Relaxed structures: Mg(OH)2 on PtSeS

In the stack, the two sheets are strained by up to about 3% to share a cell.

The stack (H8Mg4O8Pt3S3Se3), relaxed in r2SCAN+rVV10:
29
Lattice="6.2421 0 0 -3.121 5.4058 0 0 0 22.9176" pbc="T T F"
Se 4.155 0.001 6.997
Se 1.036 1.805 6.997
Se 4.158 3.604 6.998
Pt 6.237 0.001 8.35
Pt 3.115 1.803 8.351
Pt -0.004 3.606 8.352
S 2.075 0.001 9.578
S 5.196 1.804 9.573
S 2.077 3.605 9.58
H 1.868 1.068 11.931
H 4.989 1.078 11.935
H 0.306 3.775 11.926
H 3.423 3.775 11.929
O 1.871 1.075 12.892
O 4.992 1.064 12.895
O 0.311 3.772 12.886
O 3.438 3.772 12.889
Mg 0.325 0.166 13.923
Mg 3.446 0.166 13.923
Mg -1.235 2.867 13.923
Mg 1.885 2.869 13.922
O 0.313 1.972 14.959
O 3.434 1.972 14.959
O -1.248 4.674 14.959
O 1.873 4.674 14.959
H 0.306 1.974 15.919
H 3.426 1.974 15.919
H -1.255 4.676 15.918
H 1.866 4.675 15.919
